Relaxed crystal structures

CaLa2SnO6 (R3), relaxed in r2SCAN:
{"group": "R3", "cell": {"a": 5.908, "c": 15.119}, "sites": [["La", "3a", 0, 0, 0.125], ["Sn", "3a", 0, 0, 0.3466], ["Ca", "3a", 0, 0, 0.6381], ["La", "3a", 0, 0, 0.8611], ["O", "9b", 0.7323, 0.7198, 0.2571], ["O", "9b", 0.3374, 0.2807, 0.7481]]}

CaSnO3 (C2/m), relaxed in r2SCAN:
{"group": "C2/m", "cell": {"a": 5.665, "b": 9.519, "c": 5.931, "beta": 109.34}, "sites": [["Ca", "2b", 0, 0.5, 0], ["Ca", "2c", 0, 0, 0.5], ["Sn", "4g", 0, 0.1705, 0], ["O", "4i", 0.1918, 0, 0.2045], ["O", "8j", 0.259, 0.3246, 0.1962]]}
